Relaxed structures from a DFT study of Si on Hf's site in HfZrO4 (P-1)

They can include metastable forms and reference structures, such as a clean host or a free molecule. Learned potentials proposed many of the starting structures, and made any amorphous part.

A periodic cell (Hf23O96SiZr24, charge +2), relaxed in r2SCAN:
144
Lattice="4.2063 -10.4216 -5.2528 -4.2767 -10.3946 5.2606 -6.9153 -0.0147 -10.4522" pbc="T T T"
Zr -3.653 -10.713 -14.142
O -2.53 -9.179 -12.899
O -4.348 -11.332 -12.254
O -4.228 -6.108 -12.301
Zr -0.915 -10.255 -11.912
Hf -3.163 -7.644 -11.551
Hf -3.163 -12.831 -11.544
O -4.88 -13.883 -11.27
O -4.86 -8.713 -11.254
O -6.721 -11.696 -10.554
O -1.592 -11.713 -10.554
O -6.684 -6.502 -10.576
O -6.732 -1.28 -10.557
O -2.049 -9.154 -10.321
O -4.812 -18.072 -10.216
O -6.962 -19.474 -10.112
O -3.891 -6.962 -9.672
O -3.904 -12.185 -9.635
Hf -5.635 -13.247 -9.375
Hf -5.601 -8.051 -9.389
Hf -0.483 -8.041 -9.386
Hf -5.604 -2.834 -9.366
Si -5.87 -18.796 -8.97
Zr -7.861 -15.872 -9
Zr -2.707 -5.441 -8.966
Zr -2.616 -15.698 -8.858
Zr -7.862 -10.655 -8.928
Zr -2.72 -10.654 -8.922
Zr -7.834 -5.421 -8.944
O -4.466 -14.856 -8.743
O -4.448 -9.563 -8.652
O 0.711 -9.507 -8.641
O -4.424 -4.322 -8.646
O -6.245 -17.323 -8.179
O -6.201 -6.577 -7.953
O -1.154 -6.572 -8.001
O -6.292 -11.812 -7.94
O -1.137 -11.8 -7.948
O -6.243 -1.402 -7.934
O -6.714 -14.349 -7.717
O -1.643 -14.286 -7.73
O -6.738 -9.068 -7.746
O -1.621 -9.074 -7.717
O -6.731 -3.875 -7.713
O -3.516 -16.644 -7.202
O 1.679 -11.334 -7.063
O -8.57 -11.27 -6.977
O -3.45 -11.303 -7.004
O -8.509 -6.053 -7.009
O -3.453 -6.094 -7.031
Zr -5.151 -15.423 -6.76
Zr -5.17 -10.212 -6.736
Zr -0.03 -10.195 -6.743
Zr -5.136 -4.956 -6.741
Hf -7.289 -7.584 -6.437
Hf -2.288 -18.029 -6.316
Hf -7.396 -12.827 -6.3
Hf -2.263 -12.794 -6.292
Hf -2.275 -7.605 -6.324
O -3.973 -13.945 -6.055
O -9.068 -8.553 -6.144
O -3.985 -19.143 -5.985
O -9.111 -13.888 -6.013
O 1.197 -8.751 -5.992
O -4.034 -8.651 -6.029
O -3.936 -3.457 -6.037
O -5.864 -16.902 -5.407
O -0.725 -16.908 -5.359
O -0.709 -6.505 -5.365
O -5.85 -11.683 -5.324
O -0.707 -11.696 -5.334
O -6.041 -6.465 -5.231
O -6.31 -14.333 -5.101
O -1.183 -14.344 -5.131
O -6.357 -9.106 -5.106
O -1.188 -9.139 -5.117
O -6.231 -3.888 -5.101
O -1.151 -3.932 -5.126
O -3.094 -17.293 -4.5
O 2.078 -6.953 -4.452
O -2.985 -1.699 -4.451
O -3.043 -12.154 -4.437
O 2.088 -12.171 -4.445
O -8.182 -12.119 -4.418
O -3.05 -6.929 -4.432
Hf -4.756 -13.231 -4.123
Hf 0.371 -13.24 -4.146
Hf -4.737 -8.034 -4.111
Hf 0.395 -8.049 -4.147
Hf -4.656 -2.786 -4.135
Zr -1.852 -15.844 -3.729
Zr -6.994 -10.618 -3.7
Zr -1.838 -10.639 -3.703
Zr -1.806 -5.439 -3.722
O 1.556 -14.754 -3.48
O -3.577 -14.72 -3.418
O -8.83 -9.467 -3.356
O -3.573 -9.529 -3.423
O 1.592 -9.536 -3.413
O -3.538 -4.326 -3.42
O -0.285 -16.984 -2.786
O -5.399 -11.754 -2.731
O -0.252 -11.775 -2.726
O -5.329 -6.556 -2.698
O -0.22 -6.573 -2.74
O -5.885 -14.252 -2.484
O -0.756 -14.267 -2.505
O -5.884 -9.057 -2.482
O -0.736 -9.07 -2.499
O -0.692 -3.859 -2.509
O -0.75 -19.492 -2.396
O -2.636 -16.556 -1.857
O -7.69 -11.282 -1.804
O -2.565 -11.294 -1.797
O -2.512 -6.088 -1.79
Zr 0.905 -5.003 -1.55
Zr -4.31 -15.39 -1.515
Zr 0.84 -15.377 -1.541
Zr -4.273 -10.186 -1.493
Zr 0.832 -10.204 -1.516
Zr -4.214 -5.007 -1.482
Hf -1.422 -17.949 -1.086
Hf -6.49 -12.782 -1.077
Hf -1.38 -12.807 -1.079
Hf -1.35 -7.605 -1.081
Hf -1.353 -2.411 -1.092
O -3.093 -13.897 -0.786
O -3.074 -8.678 -0.781
O -3.064 -3.471 -0.798
O -0.056 -16.699 -0.258
O -4.935 -11.681 -0.09
O -0.292 -14.252 0.133
O -0.275 -9.133 0.115
O -0.238 -3.922 0.105
O -5.394 -9.116 0.169
O -2.151 -12.126 0.816
O -2.096 -6.946 0.819
Hf -3.847 -13.232 1.102
Hf -3.814 -8.013 1.121
Zr -6.058 -10.611 1.57
O -2.662 -14.743 1.797
O -2.646 -9.505 1.879
O -4.461 -11.748 2.544
Zr -3.41 -10.229 3.759

A periodic cell (Hf11O48SiZr12, charge +2), relaxed in r2SCAN:
72
Lattice="-6.0065 5.1987 -5.2178 -6.0416 -5.2094 -5.2139 -3.3502 0.0228 10.493" pbc="T T T"
O -10.496 1.295 -8.493
O -8.516 -0.858 -7.13
Zr -10.207 0.098 -6.556
Hf -7.356 -2.437 -6.307
Hf -7.348 2.791 -6.312
O -9.028 1.663 -6.005
O -10.932 -1.324 -5.272
O -6.217 1.263 -5.114
O -6.293 -3.788 -5.036
O -11.357 1.255 -5.04
O -8.162 -1.646 -4.508
O -8.105 3.481 -4.448
Hf -9.821 -2.827 -4.089
Hf -9.805 2.385 -4.11
Zr -6.916 -0.234 -3.723
Zr -12.06 -0.224 -3.629
O -8.633 0.9 -3.379
O -5.405 -1.593 -2.96
O -10.461 -1.351 -2.682
O -5.283 3.817 -2.697
O -5.805 1.303 -2.479
O -5.726 -4.016 -2.415
O -10.951 1.367 -2.419
O -7.6 -0.882 -1.808
O -2.524 -0.913 -1.819
O -7.619 4.291 -1.829
O -12.774 -0.86 -1.722
Zr -9.347 0.234 -1.493
Zr -4.2 0.24 -1.507
Zr -14.504 0.253 -1.394
Hf -6.451 -2.362 -1.084
Hf -6.463 2.795 -1.071
O -8.087 -3.547 -0.754
O -8.175 1.732 -0.753
O -3.029 1.722 -0.789
O -4.892 -1.287 -0.173
O -9.964 -1.305 -0.077
O -5.337 1.281 0.147
O -10.517 1.252 0.178
O -7.206 -1.71 0.778
O -12.356 -1.629 0.837
O -7.24 3.523 0.808
Hf -8.877 -2.863 1.108
Hf -8.921 2.408 1.129
Zr -10.968 -0.307 1.532
Zr -6.01 -0.22 1.525
Zr -0.883 -0.236 1.483
O -7.731 0.91 1.848
O -2.563 0.928 1.842
O -7.704 -4.241 1.966
O -9.525 -1.389 2.522
O -4.43 -1.341 2.493
O -9.559 3.849 2.546
O -10.081 -3.881 2.799
O -10.069 1.33 2.761
O -4.901 1.358 2.766
O -6.748 -0.907 3.438
Zr -3.333 0.206 3.721
Zr -8.413 0.271 3.743
Hf -5.6 -2.399 4.189
Hf -5.535 2.835 4.172
O -7.233 1.752 4.484
O -7.365 -3.408 4.713
O -9.025 -1.313 5.121
O -4.099 -1.305 5.151
O -9.129 3.961 5.163
O -4.419 1.278 5.378
Si -8.072 -2.457 6.071
O -6.505 -1.723 6.102
Hf -8.013 2.413 6.368
Zr -5.153 -0.228 6.789
O -6.829 0.933 7.084

A periodic cell (Hf11O48SiZr12, charge +1, atomic moments summing to 0.9 μB), relaxed in r2SCAN:
72
Lattice="-6.0065 5.1987 -5.2178 -6.0416 -5.2094 -5.2139 -3.3502 0.0228 10.493" pbc="T T T"
O -8.593 -0.883 -7.071
Zr -10.272 0.232 -6.69
Hf -7.348 -2.35 -6.293
Hf -7.362 2.796 -6.301
O -9.064 1.7 -5.98
O -10.949 -1.276 -5.315
O -6.268 1.262 -5.09
O -11.385 1.289 -5.023
O -6.093 -3.79 -4.878
O -8.163 -1.677 -4.468
O -8.136 3.489 -4.429
Hf -9.849 -2.802 -4.087
Hf -9.799 2.365 -4.091
Zr -6.878 -0.311 -3.71
Zr -12.081 -0.218 -3.656
O -8.619 0.865 -3.387
O -5.38 -1.895 -2.969
O -10.482 -1.349 -2.687
O -5.37 3.779 -2.721
O -5.81 1.241 -2.447
O -10.946 1.352 -2.426
O -6.108 -4.113 -2.202
O -7.59 -0.906 -1.808
O -2.545 -0.921 -1.814
O -7.672 4.298 -1.792
O -12.791 -0.855 -1.738
Zr -9.357 0.218 -1.49
Zr -14.504 0.244 -1.411
Zr -4.186 0.253 -1.448
Hf -6.462 2.798 -1.063
Hf -6.521 -2.421 -1.027
O -8.186 1.733 -0.763
O -8.247 -3.477 -0.71
O -2.994 1.704 -0.748
O -4.947 -1.27 -0.164
O -10.07 -1.255 -0.062
O -10.534 1.303 0.166
O -5.354 1.311 0.161
O -12.426 -1.673 0.846
O -7.273 -1.711 0.83
O -7.245 3.504 0.815
Hf -8.948 2.401 1.133
Hf -8.984 -2.809 1.166
Zr -11.23 -0.174 1.537
Zr -6.054 -0.218 1.529
Zr -0.912 -0.213 1.511
O -7.768 0.909 1.836
O -2.632 0.919 1.843
O -13.166 1.089 1.835
O -7.766 -4.262 1.913
O -9.647 -1.319 2.523
O -4.464 -1.343 2.495
O -9.582 3.863 2.534
O -10.104 1.364 2.772
O -4.948 1.369 2.785
O -10.095 -3.853 2.877
O -6.769 -0.871 3.437
Zr -8.484 0.243 3.743
Zr -3.393 0.242 3.74
Hf -5.599 -2.377 4.157
Hf -5.583 2.836 4.189
O -7.299 1.756 4.476
O -7.347 -3.392 4.565
O -9.081 -1.28 5.125
O -4.104 -1.272 5.145
O -9.174 3.972 5.152
O -4.516 1.294 5.428
O -6.505 -1.755 6.063
Si -7.931 -2.78 6.158
Hf -8.063 2.384 6.368
Zr -5.203 -0.255 6.786
O -6.881 0.895 7.097

A periodic cell (Hf11O48SiZr12, charge +1, atomic moments summing to 0.9 μB), relaxed in r2SCAN:
72
Lattice="-6.0065 5.1987 -5.2178 -6.0416 -5.2094 -5.2139 -3.3502 0.0228 10.493" pbc="T T T"
O -8.573 -0.868 -7.091
Zr -10.268 0.235 -6.672
Hf -7.347 -2.353 -6.315
Hf -7.343 2.809 -6.309
O -9.045 1.707 -5.996
O -10.936 -1.274 -5.314
O -6.242 1.249 -5.107
O -11.356 1.297 -5.017
O -6.087 -3.775 -4.894
O -8.135 -1.671 -4.49
O -8.105 3.498 -4.443
Hf -9.825 -2.803 -4.098
Hf -9.767 2.378 -4.097
Zr -6.86 -0.299 -3.706
Zr -12.056 -0.215 -3.656
O -8.595 0.877 -3.387
O -5.362 -1.808 -2.967
O -10.456 -1.35 -2.694
O -5.335 3.79 -2.722
O -5.792 1.258 -2.459
O -10.924 1.354 -2.43
O -6.039 -4.131 -2.208
O -7.578 -0.912 -1.817
O -2.52 -0.912 -1.827
O -7.685 4.259 -1.81
O -12.763 -0.844 -1.739
Zr -9.332 0.221 -1.496
Zr -4.176 0.243 -1.476
Zr -14.479 0.255 -1.417
Hf -6.477 -2.435 -1.067
Hf -6.453 2.804 -1.072
O -2.981 1.706 -0.769
O -8.214 -3.48 -0.726
O -8.158 1.714 -0.748
O -4.919 -1.269 -0.176
O -10.043 -1.252 -0.064
O -10.522 1.307 0.161
O -5.327 1.307 0.15
O -12.41 -1.651 0.839
O -7.241 -1.711 0.813
O -7.226 3.508 0.811
Hf -8.928 2.404 1.13
Hf -8.942 -2.804 1.152
Zr -11.188 -0.179 1.532
Zr -6.029 -0.219 1.517
Zr -0.877 -0.201 1.524
O -7.743 0.913 1.84
O -2.598 0.929 1.839
O -13.16 1.179 1.815
O -7.744 -4.265 1.901
O -9.616 -1.314 2.524
O -4.448 -1.342 2.484
O -9.554 3.873 2.531
O -10.084 1.369 2.762
O -4.923 1.371 2.775
O -10.076 -3.849 2.859
O -6.741 -0.86 3.436
Zr -3.362 0.236 3.728
Zr -8.452 0.251 3.733
Hf -5.576 -2.377 4.143
Hf -5.558 2.839 4.178
O -7.344 -3.361 4.539
O -7.276 1.769 4.467
O -9.015 -1.315 5.132
O -4.086 -1.269 5.143
O -9.145 3.977 5.149
O -4.486 1.305 5.419
Si -7.982 -2.672 6.088
O -6.491 -1.739 6.056
Hf -8.043 2.392 6.359
Zr -5.168 -0.235 6.783
O -6.858 0.901 7.076

A periodic cell (Hf11O48SiZr12, charge +4), relaxed in HSE06:
72
Lattice="-6.0065 5.1987 -5.2178 -6.0416 -5.2094 -5.2139 -3.3502 0.0228 10.493" pbc="T T T"
O -8.574 -0.909 -7.066
Zr -10.256 0.154 -6.659
Hf -7.325 -2.371 -6.311
Hf -7.385 2.752 -6.295
O -9.04 1.631 -5.965
O -10.885 -1.314 -5.275
O -11.362 1.227 -5.051
O -6.228 1.176 -5.116
O -5.992 -3.882 -4.905
O -7.987 -1.694 -4.495
O -8.169 3.535 -4.486
Hf -9.743 -2.828 -4.084
Hf -9.79 2.36 -4.115
Si -4.98 -3.129 -3.712
Zr -11.933 -0.277 -3.658
Zr -6.879 -0.232 -3.608
Zr -6.94 4.899 -3.621
O -8.553 0.904 -3.338
O -5.407 -1.702 -2.819
O -10.426 -1.347 -2.681
O -5.354 3.78 -2.67
O -10.888 1.339 -2.487
O -5.842 -3.984 -2.415
O -5.743 1.233 -2.425
O -2.561 -1.041 -1.991
O -7.634 -0.919 -1.77
O -7.708 4.228 -1.801
O -12.731 -0.794 -1.718
Zr -9.325 0.247 -1.469
Zr -4.149 0.185 -1.475
Zr -14.515 0.048 -1.373
Hf -6.481 -2.428 -1.005
Hf -6.442 2.791 -1.027
O -2.89 1.615 -0.754
O -8.178 1.728 -0.703
O -8.132 -3.574 -0.586
O -4.898 -1.278 -0.132
O -10.016 -1.192 -0.016
O -10.618 1.362 0.113
O -5.262 1.307 0.167
O -7.213 -1.644 0.848
O -7.263 3.626 0.808
O -12.382 -1.65 0.868
Hf -8.957 2.436 1.114
Hf -8.943 -2.638 1.166
Zr -5.987 -0.151 1.54
Zr -11.22 -0.128 1.56
O -7.694 0.997 1.84
O -13.001 1.116 1.827
O -2.526 0.951 1.945
O -7.571 -4.082 2.063
O -4.449 -1.362 2.538
O -9.628 -1.25 2.587
O -9.471 3.947 2.581
O -10.06 1.42 2.717
O -10.021 -3.872 2.825
O -4.855 1.371 2.791
O -7.473 -3.364 3.312
O -6.687 -0.746 3.458
Zr -8.392 0.339 3.684
Zr -3.335 0.253 3.78
Hf -5.6 -2.378 3.991
Hf -5.53 2.849 4.208
O -7.273 1.83 4.472
O -8.725 -1.312 5.113
O -9.177 3.903 5.22
O -4.324 -1.232 5.254
O -4.437 1.393 5.426
O -7.58 -2.092 5.544
Hf -8.015 2.377 6.379
Zr -5.031 -0.028 6.876
O -6.828 0.847 7.062

A periodic cell (Hf11O48SiZr12, charge +3, net moment 1 μB), relaxed in HSE06:
72
Lattice="-6.0065 5.1987 -5.2178 -6.0416 -5.2094 -5.2139 -3.3502 0.0228 10.493" pbc="T T T"
O -8.589 -0.899 -7.08
Zr -10.256 0.162 -6.649
Hf -7.332 -2.304 -6.293
Hf -7.373 2.779 -6.278
O -9.042 1.655 -5.972
O -10.907 -1.325 -5.286
O -6.241 1.348 -5.063
O -11.359 1.221 -5.047
O -5.896 -3.801 -4.926
O -8.138 -1.705 -4.457
O -8.166 3.56 -4.471
Hf -9.78 -2.862 -4.088
Hf -9.786 2.367 -4.117
Si -4.891 -3.092 -3.741
Zr -11.928 -0.284 -3.661
Zr -6.876 -0.259 -3.735
O -8.563 0.895 -3.372
O -5.34 -1.679 -2.895
O -10.455 -1.368 -2.684
O -5.351 3.803 -2.667
O -10.88 1.329 -2.478
O -5.822 -3.952 -2.422
O -5.743 1.244 -2.437
O -2.554 -1.018 -1.981
O -7.601 -0.928 -1.819
O -7.695 4.231 -1.799
O -12.741 -0.781 -1.714
Zr -9.291 0.222 -1.501
Zr -4.166 0.186 -1.485
Zr -14.52 0.091 -1.384
Hf -6.478 -2.418 -1.033
Hf -6.442 2.772 -1.037
O -2.923 1.586 -0.731
O -8.174 1.717 -0.709
O -8.127 -3.575 -0.607
O -4.904 -1.291 -0.147
O -10.007 -1.22 -0.062
O -10.572 1.333 0.125
O -5.319 1.274 0.175
O -7.214 -1.659 0.836
O -7.254 3.599 0.829
O -12.365 -1.652 0.855
Hf -8.936 2.409 1.137
Hf -8.948 -2.654 1.15
Zr -11.189 -0.148 1.547
Zr -0.92 -0.267 1.607
Zr -6.026 -0.168 1.573
O -7.724 0.945 1.858
O -12.988 1.05 1.853
O -7.576 -4.098 2.035
O -2.528 0.945 1.954
O -4.457 -1.357 2.538
O -9.64 -1.259 2.511
O -9.476 3.941 2.593
O -10.036 -3.874 2.819
O -4.877 1.346 2.801
O -10.071 1.411 2.751
O -7.477 -3.335 3.268
O -6.725 -0.789 3.539
Zr -3.337 0.243 3.784
Zr -8.465 0.298 3.767
Hf -5.564 -2.396 4.035
Hf -5.553 2.838 4.201
O -7.293 1.823 4.477
O -9.259 -1.089 5.057
O -4.249 -1.234 5.246
O -9.177 3.99 5.227
O -4.44 1.375 5.419
O -6.992 -2.318 5.765
Hf -8.013 2.4 6.393
Zr -5.043 -0.048 6.869
O -6.826 0.853 7.05

A periodic cell (Hf11O48SiZr12, charge +2), relaxed in HSE06:
72
Lattice="-6.0065 5.1987 -5.2178 -6.0416 -5.2094 -5.2139 -3.3502 0.0228 10.493" pbc="T T T"
O -8.55 -0.906 -7.085
Zr -10.233 0.184 -6.724
Hf -7.35 -2.315 -6.3
Hf -7.319 2.815 -6.326
O -9.034 1.695 -6.042
O -10.929 -1.288 -5.326
O -11.377 1.253 -5.124
O -6.233 1.379 -5.104
O -6.108 -3.924 -4.991
O -8.117 3.508 -4.464
O -8.141 -1.702 -4.432
Hf -9.805 2.388 -4.172
Hf -9.814 -2.814 -4.109
Zr -6.925 -0.174 -3.804
O -4.293 -1.903 -3.707
Zr -12.036 -0.229 -3.691
O -8.618 0.899 -3.422
O -5.247 -1.291 -2.828
O -10.467 -1.344 -2.717
O -5.361 3.857 -2.711
O -5.693 -3.803 -2.595
O -10.912 1.338 -2.506
O -5.761 1.346 -2.483
O -7.531 -0.869 -1.855
O -2.496 -0.888 -1.869
O -12.741 -0.845 -1.754
O -7.683 4.289 -1.8
Zr -9.295 0.204 -1.529
Zr -4.196 0.263 -1.489
Zr -14.431 0.203 -1.447
Hf -6.445 -2.42 -1.104
Hf -6.45 2.806 -1.072
O -8.125 -3.522 -0.763
O -8.193 1.743 -0.775
O -2.976 1.684 -0.754
O -4.882 -1.268 -0.157
O -9.971 -1.264 -0.123
O -10.504 1.266 0.116
O -5.347 1.281 0.144
O -12.295 -1.743 0.826
O -7.173 -1.701 0.774
O -7.257 3.548 0.8
Hf -8.861 -2.771 1.11
Hf -8.934 2.386 1.12
Zr -0.944 -0.266 1.549
Zr -11.103 -0.243 1.506
Zr -6.017 -0.206 1.536
O -12.948 0.741 1.77
O -7.722 0.902 1.817
O -2.59 0.908 1.879
O -7.659 -4.202 1.968
O -4.44 -1.351 2.507
O -9.57 -1.338 2.475
O -9.486 3.912 2.558
O -10.056 1.375 2.734
O -10.023 -3.853 2.823
O -4.906 1.335 2.77
O -6.778 -0.931 3.464
Zr -3.361 0.228 3.728
Zr -8.456 0.263 3.733
Hf -5.576 -2.473 4.053
Hf -5.534 2.821 4.16
O -7.255 1.746 4.46
O -7.258 -3.412 4.786
O -9.332 -1.049 5.026
O -9.114 3.986 5.163
O -4.372 -1.297 5.263
O -4.38 1.307 5.387
Si -8.059 -3.439 6.348
Hf -8.009 2.429 6.355
Zr -5.033 -0.033 6.908
O -6.804 0.899 7.064

A periodic cell (Hf11O48SiZr12, charge +1, net moment 1 μB), relaxed in HSE06:
72
Lattice="-6.0065 5.1987 -5.2178 -6.0416 -5.2094 -5.2139 -3.3502 0.0228 10.493" pbc="T T T"
O -8.579 -0.874 -7.076
Zr -10.244 0.233 -6.692
Hf -7.315 -2.318 -6.296
Hf -7.343 2.82 -6.304
O -9.047 1.702 -5.991
O -10.933 -1.26 -5.32
O -6.255 1.338 -5.081
O -11.356 1.284 -5.018
O -6.001 -3.814 -4.917
O -8.153 -1.662 -4.455
O -8.117 3.537 -4.442
Hf -9.831 -2.792 -4.076
Hf -9.781 2.388 -4.107
Zr -6.908 -0.254 -3.753
Zr -12.059 -0.21 -3.653
O -8.587 0.886 -3.395
O -5.312 -2.074 -3.065
O -10.47 -1.328 -2.69
O -5.363 3.821 -2.719
O -5.76 1.243 -2.458
O -10.89 1.352 -2.434
O -6.003 -3.994 -2.269
O -7.535 -0.902 -1.851
O -12.793 -0.877 -1.769
O -2.549 -0.907 -1.834
O -7.676 4.295 -1.816
Zr -9.319 0.216 -1.498
Zr -14.488 0.239 -1.434
Zr -4.14 0.302 -1.432
Hf -6.456 2.822 -1.071
Hf -6.512 -2.43 -1.008
O -8.161 1.713 -0.763
O -8.226 -3.498 -0.704
O -2.964 1.713 -0.73
O -4.93 -1.246 -0.188
O -10.031 -1.254 -0.086
O -10.491 1.284 0.158
O -5.328 1.314 0.166
O -12.376 -1.668 0.838
O -7.248 -1.699 0.832
O -7.23 3.537 0.79
Hf -8.928 2.404 1.124
Hf -8.969 -2.819 1.17
Zr -11.181 -0.185 1.535
Zr -6.041 -0.205 1.531
Zr -0.886 -0.185 1.521
O -7.722 0.935 1.842
O -13.029 0.989 1.823
O -7.717 -4.248 1.924
O -2.597 0.926 1.853
O -9.626 -1.31 2.502
O -4.464 -1.324 2.48
O -9.585 3.884 2.523
O -10.063 1.371 2.766
O -4.914 1.366 2.781
O -10.055 -3.846 2.868
O -6.77 -0.87 3.431
Zr -3.353 0.232 3.728
Zr -8.466 0.278 3.736
Hf -5.572 -2.368 4.135
Hf -5.559 2.836 4.183
O -7.276 1.748 4.494
O -7.274 -3.45 4.568
O -4.096 -1.266 5.137
O -9.208 -1.118 5.073
O -9.155 4.002 5.146
O -4.492 1.278 5.43
O -6.48 -1.795 6.067
Si -7.784 -2.964 6.182
Hf -8.033 2.404 6.373
Zr -5.203 -0.257 6.78
O -6.839 0.912 7.113

A periodic cell (Hf11O48SiZr12), relaxed in HSE06:
72
Lattice="-6.0065 5.1987 -5.2178 -6.0416 -5.2094 -5.2139 -3.3502 0.0228 10.493" pbc="T T T"
O -8.595 -0.869 -7.093
Zr -10.291 0.215 -6.659
Hf -7.363 -2.375 -6.291
Hf -7.339 2.832 -6.271
O -9.047 1.706 -5.966
O -10.972 -1.269 -5.294
O -6.452 -4.003 -5.172
O -6.241 1.318 -5.077
O -11.347 1.284 -4.974
O -8.18 -1.69 -4.455
O -8.095 3.515 -4.425
Hf -9.864 -2.81 -4.093
Hf -9.755 2.379 -4.089
Zr -6.869 -0.303 -3.768
Zr -12.084 -0.193 -3.609
O -8.578 0.861 -3.379
O -5.188 -1.826 -3.091
O -10.497 -1.331 -2.69
O -5.336 3.782 -2.697
O -5.778 1.231 -2.471
O -10.882 1.355 -2.39
O -5.984 -4.137 -2.232
O -7.526 -0.962 -1.874
O -2.491 -0.862 -1.808
O -7.734 4.212 -1.819
O -12.782 -0.794 -1.692
Zr -9.294 0.201 -1.498
Zr -4.173 0.25 -1.479
Hf -6.447 -2.496 -1.088
Hf -6.465 2.811 -1.073
O -3.095 1.757 -0.792
O -8.175 -3.535 -0.697
O -8.154 1.677 -0.727
O -4.904 -1.281 -0.201
O -10.014 -1.25 -0.098
O -10.509 1.294 0.178
O -5.372 1.276 0.163
O -7.222 -1.695 0.78
O -7.241 3.545 0.831
O -12.358 -1.668 0.85
Hf -8.93 -2.778 1.134
Hf -8.933 2.409 1.141
Zr -6.048 -0.221 1.52
Zr -0.861 -0.168 1.535
Zr -11.171 -0.191 1.567
O -7.736 0.916 1.846
O -2.617 0.92 1.851
O -12.96 1.108 1.927
O -7.689 -4.163 2.027
O -9.615 -1.292 2.48
O -4.487 -1.335 2.489
O -9.529 3.923 2.559
O -10.065 -3.814 2.758
O -10.057 1.398 2.78
O -4.932 1.365 2.772
O -6.787 -0.898 3.447
Zr -3.338 0.229 3.709
Zr -8.481 0.272 3.741
Zr -8.542 -4.907 3.855
Hf -5.562 -2.362 4.16
Hf -5.568 2.853 4.178
O -7.269 1.753 4.476
O -7.422 -3.304 4.798
O -9.279 -1.121 5.023
O -4.045 -1.254 5.124
O -9.086 3.952 5.184
O -4.463 1.31 5.385
O -6.251 -1.725 6.133
Si -7.519 -2.722 6.414
Hf -8.029 2.398 6.378
Zr -5.079 -0.139 6.815
O -6.823 0.889 7.081

A periodic cell (Hf11O48SiZr12, charge -1, net moment 1 μB), relaxed in HSE06:
72
Lattice="-6.0065 5.1987 -5.2178 -6.0416 -5.2094 -5.2139 -3.3502 0.0228 10.493" pbc="T T T"
O -8.574 -0.861 -7.065
Zr -10.302 0.244 -6.705
Hf -7.365 -2.388 -6.267
Hf -7.347 2.826 -6.275
O -9.066 1.738 -5.998
O -10.964 -1.247 -5.315
O -6.402 -4.031 -5.237
O -6.252 1.308 -5.074
O -11.353 1.291 -5.013
O -8.153 -1.715 -4.416
O -8.071 3.512 -4.41
Hf -9.85 -2.811 -4.126
Hf -9.763 2.395 -4.095
Zr -6.87 -0.28 -3.682
Zr -12.07 -0.2 -3.646
O -8.603 0.889 -3.367
O -10.514 -1.334 -2.705
O -5.32 3.879 -2.72
O -5.408 -1.24 -2.569
O -5.813 1.39 -2.474
O -10.927 1.359 -2.434
O -5.936 -3.982 -2.313
O -7.739 -0.96 -1.807
O -2.512 -0.854 -1.8
O -7.688 4.288 -1.803
O -12.809 -0.856 -1.746
Zr -14.567 0.23 -1.453
Zr -9.343 0.213 -1.494
Zr -4.273 0.199 -1.502
Hf -6.435 -2.381 -1.076
Hf -6.47 2.844 -1.079
O -3.103 1.774 -0.809
O -8.187 -3.493 -0.73
O -8.176 1.722 -0.744
O -10.047 -1.266 -0.081
O -4.879 -1.261 -0.04
O -5.398 1.275 0.15
O -10.487 1.279 0.175
O -7.229 -1.689 0.82
O -7.231 3.523 0.834
O -12.351 -1.705 0.855
Hf -8.942 -2.8 1.113
Hf -8.921 2.39 1.142
Zr -0.848 -0.129 1.521
Zr -11.139 -0.234 1.576
Zr -6.035 -0.213 1.559
O -2.618 0.915 1.833
O -12.885 0.967 1.837
O -7.736 -4.242 1.928
O -7.741 0.899 1.86
O -9.586 -1.329 2.519
O -4.446 -1.334 2.537
O -9.566 3.892 2.552
O -10.095 -3.834 2.72
O -10.054 1.372 2.791
O -4.929 1.36 2.762
O -6.765 -0.895 3.478
Zr -3.326 0.254 3.723
Zr -8.497 0.242 3.782
Hf -5.503 -2.357 4.135
Hf -5.585 2.839 4.168
O -7.285 1.741 4.476
O -7.26 -3.485 4.592
O -4.029 -1.244 5.149
O -9.252 -1.149 5.096
O -9.084 3.934 5.165
O -4.484 1.289 5.367
O -6.282 -1.819 6.104
Si -7.494 -2.957 6.181
Hf -8.049 2.419 6.379
Zr -5.147 -0.167 6.808
O -6.874 0.865 7.054
